Relaxed surfaces of TaGe4Mo7Si12 (P4/mmm)

Miller indices refer to the conventional cell with roughly a = 3.2 Å, c = 31.9 Å. A slab's termination, or an adsorbate's site, needn't be the most stable one. Unless it was free, the lattice is the bulk crystal's, which may come from another functional.

A (001) slab (4 Ge, 7 Mo, 12 Si and 1 Ta atoms), relaxed in r2SCAN with the first 17 atoms held:
24
Lattice="3.2352 0 0 0 3.2352 0 0 0 45.2915" pbc="T T F"
Ge 0 0 11.76
Mo 1.618 1.618 13.121
Si 0 0 14.4
Si 1.618 1.618 15.718
Mo 0 0 17.01
Si 1.618 1.618 18.288
Si 0 0 19.622
Mo 1.618 1.618 20.905
Si 0 0 22.186
Si 1.618 1.618 23.519
Mo 0 0 24.801
Si 1.618 1.618 26.082
Si 0 0 27.416
Mo 1.618 1.618 28.696
Si 0 0 29.979
Si 1.618 1.618 31.314
Mo 0 0 32.592
Ge 1.618 1.618 7.381
Ta 0 0 8.883
Ge 1.618 1.618 10.253
Si 1.618 1.618 33.895
Si 0 0 35.211
Mo 1.618 1.618 36.442
Ge 0 0 37.819
